Relaxed point defects in CdAl2Se4 (I-4)

Each is one defect in a periodic cell, named by the atoms that it adds and removes. Nearby atoms may have rearranged, and its site needn't be the most stable one. Unless it was free, the lattice is the bulk crystal's, which may come from another functional.

Cd in place of one Se atom (Al16Cd9Se31, charge +4), loosely relaxed in r2SCAN:
56
Lattice="-11.6387 0 0 0 -11.6387 0 -5.8193 -5.8193 10.774" pbc="T T T"
Al -3.006 -8.695 0
Cd -5.852 -5.771 0.033
Cd -0.027 -5.701 0.008
Al -2.945 -2.885 0.029
Se -7.267 -9.899 1.294
Se -10.308 -1.589 1.315
Se -1.648 -10.063 1.508
Se -10.054 -7.326 1.519
Se -4.265 -7.321 1.495
Se -7.449 -4.215 1.506
Se -1.622 -4.23 1.517
Se -4.238 -1.521 1.534
Al -12.042 -8.251 2.279
Cd -8.432 -11.864 2.413
Al -5.765 -2.97 2.653
Al -5.777 -8.624 2.789
Al -11.743 -2.932 2.809
Se -4.517 -10.307 3.905
Se -7.197 -7.066 3.906
Se -10.312 -4.491 3.883
Se -4.441 -4.502 3.9
Se -13.032 -12.9 3.966
Se -13.101 -7.095 3.987
Se -7.067 -13.159 4.151
Cd -2.97 -8.775 5.421
Al -11.661 -5.779 5.395
Al -5.797 -5.772 5.399
Cd -2.997 -2.939 5.438
Al -5.766 -11.581 5.48
Cd -8.817 -3.101 5.502
Cd -8.328 -8.347 5.846
Al -12.027 -12.089 5.897
Se -10.213 -13.041 6.947
Se -4.492 -12.97 6.917
Se -7.163 -10.336 6.937
Se -10.373 -7.158 6.892
Se -4.494 -7.158 6.863
Se -7.145 -4.489 6.925
Se -12.975 -4.432 6.878
Se -12.979 -10.248 6.955
Al -14.624 -11.57 8.146
Al -14.562 -5.795 8.055
Al -8.793 -5.783 8.106
Al -8.751 -11.602 8.219
Se -15.936 -15.836 9.235
Se -10.134 -15.816 9.26
Se -13.246 -13.133 9.311
Se -15.981 -9.976 9.281
Se -10.127 -10.015 9.33
Se -7.452 -7.376 9.291
Se -13.24 -7.344 9.331
Se -7.39 -13.189 9.383
Cd -5.978 -17.29 10.598
Al -14.667 -14.462 10.672
Al -14.547 -8.753 10.723
Cd -11.504 -5.896 10.668

Cd in place of one Se atom (Al16Cd9Se31, charge -2), relaxed in r2SCAN:
56
Lattice="-11.6387 0 0 0 -11.6387 0 -5.8193 -5.8193 10.774" pbc="T T T"
Cd -5.852 -5.785 0.037
Al -8.713 -2.87 0.034
Cd -5.856 -11.58 0.076
Cd -0.064 -11.559 0.089
Se -10.1 -7.178 1.241
Se -1.669 -10 1.433
Se -1.567 -4.293 1.373
Se -7.467 -10.002 1.499
Se -4.316 -7.391 1.475
Se -7.392 -4.198 1.521
Se -10.134 -1.573 1.496
Se -4.275 -1.556 1.485
Al -11.441 -8.773 2.505
Al -11.713 -2.964 2.706
Al -5.898 -8.659 2.767
Al -5.825 -2.866 2.758
Cd -10.046 -10.562 3.642
Se -12.866 -7.208 3.839
Se -13.112 -13.151 3.938
Se -7.156 -7.031 3.929
Se -10.299 -4.459 3.936
Se -4.474 -4.45 3.927
Se -7.172 -12.957 4.016
Se -4.569 -10.251 3.982
Al -11.453 -11.915 5.244
Cd -8.668 -8.971 5.23
Cd -14.401 -8.767 5.319
Al -11.595 -5.9 5.366
Al -5.792 -5.807 5.391
Cd -8.754 -14.548 5.484
Al -5.853 -11.592 5.515
Cd -14.579 -2.992 5.495
Se -12.863 -10.417 6.696
Se -10.209 -7.195 6.799
Se -4.401 -7.18 6.794
Se -4.446 -12.969 6.907
Se -12.956 -4.559 6.858
Se -7.13 -4.486 6.898
Se -10.335 -13.151 7.054
Se -7.056 -10.325 7.124
Al -14.443 -11.601 8.01
Al -8.766 -11.674 8.085
Al -14.53 -5.855 8.093
Al -8.757 -5.836 8.063
Se -15.749 -9.971 9.219
Se -15.87 -15.924 9.314
Se -10.153 -15.933 9.277
Se -13.165 -13.194 9.28
Se -7.462 -13.245 9.312
Se -10.11 -10.068 9.301
Se -7.406 -7.351 9.349
Se -13.171 -7.372 9.356
Cd -5.846 -11.53 10.497
Al -8.841 -14.568 10.744
Al -14.582 -14.465 10.736
Al -8.766 -8.724 10.765

Cd in place of one Se atom (Al16Cd9Se31, charge +3, atomic moments summing to 0.4 μB), relaxed in r2SCAN:
56
Lattice="-11.6387 0 0 0 -11.6387 0 -5.8193 -5.8193 10.774" pbc="T T T"
Al -2.947 -2.903 0.034
Cd -5.843 -5.776 0.055
Se -7.399 -10.024 1.433
Se -10.184 -1.517 1.42
Se -1.616 -10.078 1.471
Se -4.271 -7.378 1.476
Se -10.048 -7.322 1.487
Se -7.436 -4.205 1.505
Se -1.6 -4.249 1.5
Se -4.247 -1.53 1.526
Al -11.986 -8.307 2.295
Al -5.812 -8.685 2.739
Al -11.697 -2.912 2.732
Al -5.812 -2.914 2.673
Cd -9.071 -11.343 3.184
Se -13.011 -12.914 3.912
Se -4.518 -10.308 3.921
Se -7.181 -7.09 3.878
Se -10.306 -4.466 3.89
Se -4.487 -4.462 3.921
Se -13.078 -7.114 3.96
Se -7.138 -13.058 4.09
Cd -2.962 -14.551 5.422
Cd -2.957 -8.777 5.416
Al -11.651 -5.782 5.373
Al -5.813 -5.797 5.403
Al -5.781 -11.606 5.476
Cd -8.758 -3.062 5.487
Al -11.806 -11.917 5.649
Cd -8.515 -8.538 5.575
Se -10.364 -7.2 6.834
Se -10.245 -13.055 6.943
Se -4.453 -12.947 6.921
Se -12.918 -10.253 6.884
Se -7.181 -10.309 6.908
Se -4.481 -7.16 6.856
Se -7.158 -4.524 6.931
Se -12.969 -4.44 6.854
Al -14.532 -11.586 8.129
Al -8.786 -5.854 8.091
Al -14.551 -5.793 8.051
Al -8.75 -11.616 8.184
Se -15.918 -15.845 9.247
Se -10.132 -15.892 9.276
Se -13.199 -13.171 9.333
Se -15.89 -9.979 9.29
Se -10.121 -10.039 9.33
Se -7.434 -7.411 9.306
Se -13.206 -7.349 9.294
Se -7.389 -13.198 9.353
Cd -5.903 -5.741 10.631
Al -14.612 -14.505 10.706
Al -8.811 -14.545 10.744
Cd -5.825 -11.52 10.733
Al -14.513 -8.682 10.76
Cd -11.605 -5.869 10.761

Cd in place of one Se atom (Al16Cd9Se31, charge -1, atomic moments summing to 0.5 μB), relaxed in r2SCAN:
56
Lattice="-11.6387 0 0 0 -11.6387 0 -5.8193 -5.8193 10.774" pbc="T T T"
Cd -0.071 -11.58 0.026
Cd -5.855 -5.798 0.027
Al -8.725 -2.865 0.015
Al -2.941 -2.919 0.005
Cd -5.853 -11.612 0.094
Se -10.041 -7.143 1.249
Se -1.589 -9.985 1.445
Se -1.566 -4.278 1.418
Se -7.475 -10.021 1.506
Se -4.302 -7.395 1.47
Se -7.413 -4.217 1.497
Se -4.265 -1.575 1.503
Se -10.128 -1.543 1.489
Al -11.42 -8.669 2.501
Al -5.864 -8.698 2.739
Al -11.689 -2.938 2.714
Al -5.839 -2.896 2.733
Cd -10.111 -10.582 3.608
Se -12.884 -7.183 3.835
Se -7.169 -7.116 3.941
Se -10.288 -4.459 3.93
Se -4.503 -4.475 3.93
Se -13.035 -13.087 3.968
Se -7.176 -12.979 3.99
Se -4.528 -10.276 3.953
Cd -14.4 -8.771 5.319
Cd -8.785 -8.84 5.299
Al -11.416 -11.904 5.379
Al -11.622 -5.861 5.356
Al -5.808 -5.838 5.405
Cd -2.941 -2.966 5.443
Cd -8.74 -14.562 5.478
Al -5.832 -11.62 5.459
Se -12.854 -10.389 6.744
Se -10.286 -7.194 6.834
Se -4.397 -7.194 6.794
Se -12.964 -4.525 6.85
Se -4.453 -12.96 6.893
Se -7.173 -10.321 6.948
Se -7.148 -4.518 6.9
Se -10.321 -13.206 7.098
Al -14.459 -11.597 8.022
Al -8.76 -11.699 8.099
Al -8.76 -5.857 8.082
Al -14.535 -5.839 8.08
Se -15.795 -9.966 9.204
Se -15.876 -15.909 9.304
Se -10.12 -15.947 9.321
Se -13.165 -13.197 9.266
Se -7.411 -13.234 9.316
Se -10.092 -10.086 9.307
Se -13.179 -7.361 9.346
Se -7.406 -7.393 9.328
Cd -5.841 -11.51 10.555
Al -14.571 -14.469 10.727
Al -8.789 -14.562 10.76

Cd in place of one Al atom (Al15Cd9Se32, charge -1), relaxed in r2SCAN:
56
Lattice="-11.6387 0 0 0 -11.6387 0 -5.8193 -5.8193 10.774" pbc="T T T"
Cd -11.633 -5.821 0
Al -8.77 -2.91 0.004
Cd -5.814 -0.003 0.004
Cd -11.635 -11.641 0.053
Se -7.352 -10.033 1.431
Se -4.239 -7.375 1.446
Se -7.397 -4.264 1.441
Se -1.605 -4.326 1.446
Se -4.284 -1.613 1.436
Se -1.532 -10.028 1.489
Se -10.033 -7.321 1.453
Se -10.103 -1.608 1.502
Al -11.564 -8.69 2.696
Al -5.801 -8.709 2.684
Al -11.723 -2.948 2.692
Al -5.845 -2.928 2.687
Se -13.146 -13.043 3.735
Se -10.149 -10.234 3.748
Se -7.172 -12.987 3.905
Se -4.474 -10.281 3.912
Se -12.967 -7.171 3.931
Se -7.148 -7.155 3.911
Se -10.325 -4.459 3.941
Se -4.501 -4.481 3.919
Cd -8.735 -14.533 5.429
Cd -11.647 -11.647 5.379
Al -5.821 -11.64 5.367
Cd -14.538 -8.744 5.431
Cd -8.747 -8.741 5.352
Al -11.644 -5.822 5.4
Al -5.824 -5.822 5.384
Cd -2.892 -2.903 5.353
Se -4.462 -12.958 6.835
Se -7.174 -10.319 6.836
Se -10.283 -7.163 6.861
Se -4.483 -7.142 6.856
Se -12.991 -4.475 6.866
Se -7.154 -4.498 6.859
Se -10.233 -13.133 7.023
Se -13.043 -10.15 7.025
Al -8.695 -11.713 8.079
Al -14.59 -11.557 8.083
Al -14.571 -5.797 8.09
Al -8.713 -5.836 8.091
Se -15.909 -15.877 9.326
Se -10.043 -15.917 9.33
Se -13.248 -13.167 9.279
Se -7.32 -13.239 9.32
Se -10.039 -10.101 9.27
Se -15.968 -10.024 9.314
Se -13.25 -7.352 9.34
Se -7.378 -7.392 9.332
Cd -11.636 -11.64 10.732
Al -14.551 -14.514 10.764
Al -8.699 -14.547 10.773
Al -8.731 -8.769 10.762

Al in place of one Se atom (Al17Cd8Se31, charge +1), relaxed in r2SCAN:
56
Lattice="-11.6387 0 0 0 -11.6387 0 -5.8193 -5.8193 10.774" pbc="T T T"
Al -2.999 -8.71 0.032
Al -2.965 -2.907 0.034
Al -8.686 -2.809 0.021
Cd -5.86 -11.603 0.129
Cd -5.885 -5.786 0.051
Se -10.029 -7.233 1.32
Se -1.646 -10.076 1.427
Se -4.352 -7.388 1.518
Se -7.443 -4.18 1.518
Se -1.567 -4.243 1.453
Se -4.265 -1.543 1.532
Se -10.197 -1.404 1.51
Se -7.572 -10.065 1.58
Al -11.438 -8.83 2.405
Al -5.848 -2.874 2.735
Al -5.899 -8.725 2.759
Al -11.72 -2.898 2.751
Al -10.117 -10.944 3.19
Se -12.787 -7.335 3.819
Se -7.221 -7.095 3.935
Se -10.286 -4.432 3.898
Se -13.003 -12.969 3.968
Se -7.208 -12.964 3.988
Se -4.536 -10.269 3.955
Se -4.51 -4.439 3.95
Cd -14.422 -8.761 5.333
Al -11.631 -5.858 5.285
Cd -2.939 -14.534 5.443
Al -11.375 -11.819 5.365
Al -5.81 -11.644 5.429
Al -5.813 -5.796 5.42
Cd -8.737 -14.574 5.484
Cd -8.417 -8.46 5.791
Se -12.812 -10.33 6.751
Se -4.425 -7.195 6.789
Se -12.972 -4.529 6.779
Se -4.446 -12.922 6.92
Se -7.194 -10.391 6.939
Se -10.372 -7.167 6.886
Se -7.184 -4.515 6.928
Se -10.325 -13.156 7.042
Al -14.428 -11.565 8.039
Al -14.542 -5.823 8.038
Al -8.829 -5.794 8.135
Al -8.805 -11.702 8.17
Se -15.877 -15.877 9.252
Se -13.154 -13.2 9.273
Se -10.121 -10.069 9.338
Se -15.795 -9.954 9.27
Se -7.471 -7.407 9.279
Se -13.179 -7.316 9.341
Se -10.18 -15.872 9.352
Se -7.419 -13.208 9.377
Cd -5.958 -17.358 10.626
Al -14.572 -14.483 10.71
Cd -5.814 -11.522 10.664

Al in place of one Se atom (Al17Cd8Se31, charge +3), relaxed in r2SCAN:
56
Lattice="-11.6387 0 0 0 -11.6387 0 -5.8193 -5.8193 10.774" pbc="T T T"
Cd -5.79 -0.053 0.003
Cd -5.855 -5.774 0.073
Al -2.936 -2.887 0.059
Se -7.501 -10.13 1.525
Se -1.639 -10.083 1.48
Se -4.342 -7.457 1.459
Se -10.065 -7.337 1.509
Se -7.451 -4.195 1.52
Se -1.519 -4.189 1.496
Se -10.076 -1.399 1.511
Se -4.251 -1.52 1.558
Al -12.054 -8.265 2.261
Al -5.844 -2.889 2.679
Al -5.856 -8.737 2.781
Al -11.644 -2.855 2.762
Al -9.038 -11.387 3.258
Se -12.944 -12.868 3.919
Se -4.513 -10.321 3.949
Se -7.237 -7.173 3.915
Se -13.129 -7.057 3.923
Se -10.279 -4.448 3.897
Se -4.545 -4.422 3.954
Se -7.217 -12.973 4.084
Cd -8.771 -8.855 5.312
Al -11.649 -5.788 5.349
Cd -2.916 -14.512 5.398
Cd -14.561 -8.77 5.419
Al -5.854 -5.839 5.4
Al -11.552 -11.753 5.478
Al -5.796 -11.563 5.525
Cd -8.795 -3.039 5.555
Se -10.344 -7.252 6.744
Se -12.85 -10.247 6.826
Se -12.963 -4.44 6.836
Se -4.434 -12.931 6.916
Se -7.215 -10.255 6.918
Se -4.48 -7.167 6.851
Se -7.169 -4.539 6.928
Se -10.271 -13.024 6.984
Al -8.787 -5.913 8.046
Al -14.55 -5.788 8.027
Al -14.459 -11.589 8.092
Al -8.732 -11.617 8.203
Se -15.926 -15.852 9.241
Se -10.142 -15.941 9.248
Se -15.825 -9.971 9.289
Se -7.418 -7.414 9.326
Se -13.184 -7.335 9.273
Se -13.197 -13.2 9.366
Se -7.387 -13.2 9.39
Se -10.104 -10.045 9.377
Cd -5.907 -17.365 10.647
Al -8.837 -14.583 10.726
Al -14.642 -14.528 10.73
Cd -17.423 -11.504 10.719
Al -14.472 -8.646 10.764

Al in place of one Se atom (Al17Cd8Se31, charge +5), loosely relaxed in r2SCAN:
56
Lattice="-11.6387 0 0 0 -11.6387 0 -5.8193 -5.8193 10.774" pbc="T T T"
Al -3.012 -8.708 0.018
Cd -5.852 -5.797 0.004
Cd -11.645 -5.715 0.04
Al -2.922 -2.869 0.025
Se -7.384 -10.044 1.391
Se -10.154 -1.486 1.371
Se -1.658 -10.076 1.53
Se -4.337 -7.376 1.494
Se -7.446 -4.234 1.484
Se -1.549 -4.16 1.514
Se -4.22 -1.513 1.541
Se -10.055 -7.354 1.552
Al -8.297 -12.003 2.282
Al -12.06 -8.258 2.302
Al -5.746 -2.997 2.595
Al -5.785 -8.665 2.852
Al -11.704 -2.897 2.861
Se -4.479 -10.324 3.916
Se -7.214 -7.089 3.907
Se -10.293 -4.498 3.872
Se -4.455 -4.486 3.898
Se -7.145 -13.079 4.018
Se -12.999 -12.859 3.971
Se -13.131 -7.065 3.975
Cd -2.983 -14.559 5.416
Cd -2.948 -8.756 5.445
Al -11.67 -5.775 5.389
Al -5.81 -5.774 5.388
Al -5.771 -11.535 5.481
Cd -8.861 -3.091 5.515
Al -12.001 -12.049 5.91
Cd -8.356 -8.349 5.859
Se -4.532 -12.984 6.886
Se -7.168 -10.329 6.948
Se -4.507 -7.153 6.86
Se -10.388 -7.15 6.9
Se -7.156 -4.462 6.899
Se -12.975 -4.413 6.867
Se -10.212 -13.03 6.975
Se -13.001 -10.258 7
Al -14.57 -5.779 8.026
Al -8.797 -5.768 8.094
Al -14.654 -11.606 8.155
Al -8.735 -11.605 8.249
Se -15.969 -15.831 9.197
Se -10.145 -15.802 9.259
Se -13.275 -13.182 9.337
Se -15.991 -9.974 9.288
Se -10.113 -10.013 9.349
Se -7.436 -7.357 9.284
Se -13.228 -7.316 9.316
Se -7.385 -13.193 9.422
Cd -6.003 -17.243 10.583
Cd -11.46 -5.911 10.65
Al -14.737 -14.488 10.671
Al -14.495 -8.776 10.674

Al in place of one Se atom (Al17Cd8Se31, charge -1), loosely relaxed in r2SCAN:
56
Lattice="-11.6387 0 0 0 -11.6387 0 -5.8193 -5.8193 10.774" pbc="T T T"
Cd -0.058 -11.596 0.002
Cd -5.849 -5.774 0.032
Al -8.718 -2.853 0.043
Cd -5.859 -11.586 0.082
Se -10.093 -7.233 1.278
Se -1.65 -10.039 1.392
Se -4.303 -7.4 1.449
Se -1.574 -4.282 1.389
Se -7.487 -10.013 1.512
Se -7.402 -4.2 1.52
Se -4.271 -1.555 1.487
Se -10.134 -1.531 1.508
Al -11.541 -8.749 2.482
Al -5.87 -8.68 2.738
Al -11.7 -2.954 2.694
Al -5.83 -2.867 2.747
Se -12.903 -7.205 3.838
Se -13.08 -13.108 3.919
Al -10.164 -10.313 3.855
Se -4.542 -10.271 3.949
Se -7.14 -7.07 3.931
Se -10.294 -4.468 3.909
Se -4.482 -4.44 3.94
Se -7.175 -12.958 4.004
Al -11.531 -11.852 5.281
Cd -8.621 -8.898 5.265
Cd -14.445 -8.759 5.326
Al -11.597 -5.896 5.344
Al -5.79 -5.81 5.403
Cd -8.737 -14.581 5.457
Al -5.828 -11.606 5.484
Cd -14.558 -2.971 5.48
Se -12.888 -10.367 6.741
Se -10.221 -7.209 6.784
Se -4.413 -7.183 6.81
Se -12.945 -4.556 6.841
Se -4.439 -12.96 6.903
Se -7.139 -4.497 6.902
Se -10.319 -13.114 6.973
Se -7.071 -10.298 7.038
Al -14.463 -11.592 8.04
Al -8.761 -11.651 8.058
Al -14.524 -5.849 8.08
Al -8.765 -5.845 8.059
Se -15.867 -15.911 9.289
Se -10.147 -15.929 9.277
Se -13.16 -13.187 9.28
Se -7.445 -13.223 9.281
Se -10.109 -10.066 9.288
Se -15.788 -9.98 9.258
Se -7.417 -7.381 9.319
Se -13.176 -7.367 9.355
Cd -5.846 -11.555 10.566
Al -8.814 -14.558 10.717
Al -14.57 -14.477 10.721
Al -8.773 -8.728 10.763

Al in place of one Se atom (Al17Cd8Se31, charge -3), loosely relaxed in r2SCAN:
56
Lattice="-11.6387 0 0 0 -11.6387 0 -5.8193 -5.8193 10.774" pbc="T T T"
Al -8.792 -8.647 0.052
Cd -11.645 -11.495 0.267
Se -7.277 -9.994 1.385
Se -1.576 -4.285 1.421
Se -10.113 -1.727 1.421
Se -1.688 -9.983 1.518
Se -10.148 -7.37 1.478
Se -4.259 -7.342 1.461
Se -7.377 -4.265 1.457
Se -4.268 -1.571 1.452
Al -5.808 -8.651 2.75
Al -11.712 -2.963 2.746
Al -5.814 -2.916 2.699
Al -11.41 -9.059 3.021
Al -9.701 -10.865 3.264
Se -12.997 -13.023 3.918
Se -7.157 -12.993 3.928
Se -12.925 -7.176 3.941
Se -4.46 -4.48 3.908
Se -4.497 -10.251 3.97
Se -7.169 -7.172 3.984
Se -10.326 -4.468 3.993
Al -11.395 -11.36 5.045
Cd -9.203 -9.053 5.07
Al -5.871 -11.581 5.427
Cd -14.455 -8.711 5.433
Al -11.656 -5.862 5.447
Al -5.83 -5.819 5.358
Cd -14.523 -2.903 5.376
Cd -8.827 -14.453 5.48
Se -4.496 -12.985 6.829
Se -12.961 -10.356 6.821
Se -7.147 -4.44 6.824
Se -10.381 -12.905 6.896
Se -7.194 -10.255 6.873
Se -10.233 -7.144 6.871
Se -4.475 -7.13 6.854
Se -13.011 -4.483 6.9
Al -14.543 -11.627 8.012
Al -8.745 -11.632 8.033
Al -14.585 -5.802 8.118
Al -8.701 -5.797 8.063
Se -10.073 -15.838 9.221
Se -15.908 -10.07 9.216
Se -13.252 -13.187 9.307
Se -7.426 -13.182 9.293
Se -10.06 -10.039 9.303
Se -13.23 -7.371 9.327
Se -15.905 -15.895 9.377
Se -7.356 -7.278 9.395
Cd -17.426 -11.671 10.737
Cd -11.633 -11.638 10.738
Al -14.555 -8.808 10.719
Cd -11.569 -5.79 10.709
Al -8.752 -14.535 10.763
Al -8.706 -8.707 10.758

Al in place of one Se atom (Al17Cd8Se31, charge +2, atomic moments summing to 0.4 μB), relaxed in r2SCAN:
56
Lattice="-11.6387 0 0 0 -11.6387 0 -5.8193 -5.8193 10.774" pbc="T T T"
Al -2.972 -2.904 0.041
Cd -5.847 -11.635 0.079
Al -2.982 -8.713 0.076
Cd -5.871 -5.798 0.071
Se -10.033 -7.306 1.382
Se -10.178 -1.434 1.447
Se -1.615 -10.124 1.467
Se -7.445 -4.184 1.512
Se -1.569 -4.244 1.459
Se -4.273 -1.524 1.537
Se -7.596 -10.099 1.576
Se -4.364 -7.412 1.553
Al -11.488 -8.844 2.476
Al -11.704 -2.906 2.73
Al -5.885 -2.838 2.718
Al -5.917 -8.728 2.801
Al -9.733 -11.077 3.053
Se -12.985 -12.929 3.904
Se -12.795 -7.361 3.862
Se -7.24 -7.088 3.944
Se -10.287 -4.448 3.877
Se -4.542 -4.386 3.949
Se -7.284 -12.911 3.983
Se -4.551 -10.292 3.955
Al -11.622 -5.851 5.3
Cd -14.553 -14.516 5.415
Al -11.475 -11.773 5.352
Al -5.833 -11.633 5.448
Cd -14.493 -8.755 5.352
Al -5.826 -5.769 5.413
Cd -8.753 -2.969 5.47
Cd -8.361 -8.412 5.875
Se -12.834 -10.302 6.747
Se -4.452 -7.168 6.796
Se -12.967 -4.508 6.771
Se -4.447 -12.94 6.896
Se -10.371 -7.152 6.904
Se -7.189 -4.49 6.935
Se -10.307 -13.074 6.956
Se -7.165 -10.378 6.989
Al -14.442 -11.591 8.038
Al -14.54 -5.811 8.022
Al -8.837 -5.766 8.146
Al -8.799 -11.678 8.195
Se -15.89 -15.867 9.228
Se -13.155 -13.207 9.287
Se -15.808 -9.997 9.276
Se -7.486 -7.396 9.28
Se -13.176 -7.326 9.303
Se -10.177 -15.839 9.373
Se -7.428 -13.217 9.393
Se -10.138 -10.063 9.351
Cd -5.952 -17.356 10.59
Al -14.594 -14.494 10.692
Cd -5.812 -11.559 10.703
Al -14.484 -8.661 10.753

Al in place of one Se atom (Al17Cd8Se31, charge +4, atomic moments summing to 0.4 μB), relaxed in r2SCAN:
56
Lattice="-11.6387 0 0 0 -11.6387 0 -5.8193 -5.8193 10.774" pbc="T T T"
Al -3.025 -8.711 0.01
Cd -5.856 -5.784 0.037
Cd -0.014 -5.697 0.016
Al -2.937 -2.875 0.037
Se -7.393 -9.969 1.426
Se -10.202 -1.493 1.404
Se -1.658 -10.065 1.519
Se -4.311 -7.36 1.505
Se -10.068 -7.327 1.532
Se -7.446 -4.217 1.5
Se -1.58 -4.189 1.521
Se -4.219 -1.506 1.542
Al -7.972 -12.283 1.958
Al -12.056 -8.252 2.289
Al -5.781 -2.936 2.644
Al -5.809 -8.654 2.82
Al -11.712 -2.895 2.828
Se -4.507 -10.306 3.927
Se -7.216 -7.063 3.904
Se -10.305 -4.487 3.881
Se -4.469 -4.472 3.898
Se -13.022 -12.873 3.966
Se -13.116 -7.083 3.991
Se -7.149 -13.077 4.096
Cd -3.007 -14.552 5.42
Cd -2.965 -8.762 5.445
Al -11.667 -5.767 5.391
Al -5.82 -5.756 5.391
Al -5.79 -11.547 5.488
Cd -8.844 -3.077 5.507
Cd -8.349 -8.356 5.831
Al -12.008 -12.067 5.895
Se -4.517 -12.959 6.909
Se -10.375 -7.149 6.887
Se -4.518 -7.141 6.852
Se -7.164 -4.466 6.92
Se -12.985 -4.408 6.861
Se -10.228 -13.042 6.982
Se -12.99 -10.257 6.978
Se -7.171 -10.318 6.964
Al -14.572 -5.781 8.023
Al -8.8 -5.775 8.115
Al -14.635 -11.584 8.17
Al -8.755 -11.6 8.237
Se -15.946 -15.842 9.231
Se -13.223 -7.368 9.215
Se -10.165 -15.838 9.288
Se -13.264 -13.16 9.346
Se -15.959 -9.959 9.312
Se -10.128 -10.011 9.349
Se -7.443 -7.36 9.305
Se -7.404 -13.188 9.408
Cd -5.963 -17.288 10.629
Al -14.695 -14.492 10.701
Al -14.506 -8.698 10.724
Cd -11.562 -5.927 10.68

Al in place of one Se atom (Al17Cd8Se31, charge -2, atomic moments summing to 0.3 μB), loosely relaxed in r2SCAN:
56
Lattice="-11.6387 0 0 0 -11.6387 0 -5.8193 -5.8193 10.774" pbc="T T T"
Cd -5.819 -11.588 0.022
Cd -5.84 -5.792 0.007
Al -8.735 -2.915 0.004
Cd -11.679 -11.557 0.119
Se -1.657 -9.999 1.446
Se -10.102 -7.262 1.356
Se -1.575 -4.279 1.404
Se -7.4 -10.014 1.464
Se -4.283 -7.369 1.455
Se -7.394 -4.229 1.495
Se -10.112 -1.606 1.478
Se -4.269 -1.557 1.469
Al -11.473 -8.834 2.676
Al -5.845 -8.669 2.735
Al -11.702 -2.947 2.711
Al -5.821 -2.888 2.723
Al -9.99 -10.595 3.576
Se -13.056 -13.081 3.933
Se -12.913 -7.177 3.874
Se -7.145 -7.107 3.949
Se -10.311 -4.46 3.947
Se -4.471 -4.46 3.922
Se -7.16 -12.971 3.968
Se -4.526 -10.26 3.96
Al -11.482 -11.693 5.224
Cd -8.863 -8.955 5.16
Cd -14.437 -8.741 5.361
Al -11.618 -5.881 5.39
Al -5.804 -5.812 5.384
Cd -14.552 -2.952 5.446
Cd -8.769 -14.518 5.461
Al -5.852 -11.593 5.464
Se -12.919 -10.363 6.781
Se -10.226 -7.182 6.824
Se -4.43 -7.161 6.821
Se -4.472 -12.976 6.874
Se -12.973 -4.529 6.87
Se -7.138 -4.466 6.868
Se -10.347 -13.05 6.965
Se -7.124 -10.275 6.976
Al -14.502 -11.614 8.026
Al -8.753 -11.642 8.046
Al -14.549 -5.832 8.103
Al -8.733 -5.824 8.055
Se -15.841 -10.024 9.233
Se -15.884 -15.903 9.331
Se -10.109 -15.895 9.253
Se -13.2 -13.189 9.29
Se -7.441 -13.208 9.286
Se -10.086 -10.058 9.297
Se -13.2 -7.375 9.344
Se -7.389 -7.336 9.35
Cd -5.833 -11.6 10.632
Al -8.792 -14.547 10.739
Al -14.583 -14.476 10.77
Al -8.746 -8.717 10.761

Al in place of one Cd atom (Al17Cd7Se32, charge +1), relaxed in r2SCAN:
56
Lattice="-11.6387 0 0 0 -11.6387 0 -5.8193 -5.8193 10.774" pbc="T T T"
Cd -11.632 -5.82 0.017
Cd -5.814 -5.82 0.002
Al -2.887 -2.893 0.049
Al -8.752 -8.751 0.052
Se -1.411 -10.164 1.338
Se -10.226 -1.474 1.337
Se -4.208 -7.432 1.448
Se -7.423 -4.206 1.441
Se -7.376 -10.089 1.478
Se -10.061 -7.38 1.497
Se -1.568 -4.259 1.491
Se -4.253 -1.549 1.476
Al -11.578 -8.76 2.719
Al -5.799 -8.741 2.693
Al -11.7 -2.872 2.718
Al -5.839 -2.892 2.688
Se -7.183 -12.96 3.903
Se -13.012 -12.94 3.937
Se -10.271 -10.327 3.947
Se -4.456 -10.308 3.914
Se -12.961 -7.208 3.91
Se -7.16 -7.155 3.873
Se -4.485 -4.473 3.879
Se -10.32 -4.422 3.917
Al -5.819 -5.821 5.343
Cd -8.727 -14.517 5.405
Al -11.64 -11.641 5.422
Al -5.82 -11.638 5.38
Cd -14.537 -8.758 5.409
Cd -8.694 -8.725 5.378
Al -11.64 -5.818 5.381
Cd -2.935 -2.912 5.376
Se -4.509 -7.187 6.827
Se -7.122 -4.451 6.828
Se -10.293 -12.972 6.893
Se -4.492 -12.997 6.858
Se -12.976 -10.308 6.898
Se -7.14 -10.28 6.864
Se -10.245 -7.138 6.852
Se -13.028 -4.5 6.857
Al -14.565 -11.658 8.086
Al -8.714 -11.614 8.086
Al -14.58 -5.878 8.054
Al -8.7 -5.752 8.05
Se -10.085 -15.879 9.273
Se -13.25 -13.245 9.328
Se -7.368 -13.195 9.299
Se -15.916 -10.073 9.287
Se -10.034 -10.023 9.318
Se -13.199 -7.388 9.283
Se -15.985 -16.042 9.429
Se -7.3 -7.227 9.432
Al -8.711 -14.572 10.716
Al -14.572 -8.708 10.714
Cd -11.634 -5.818 10.766
Al -5.82 -5.818 10.77
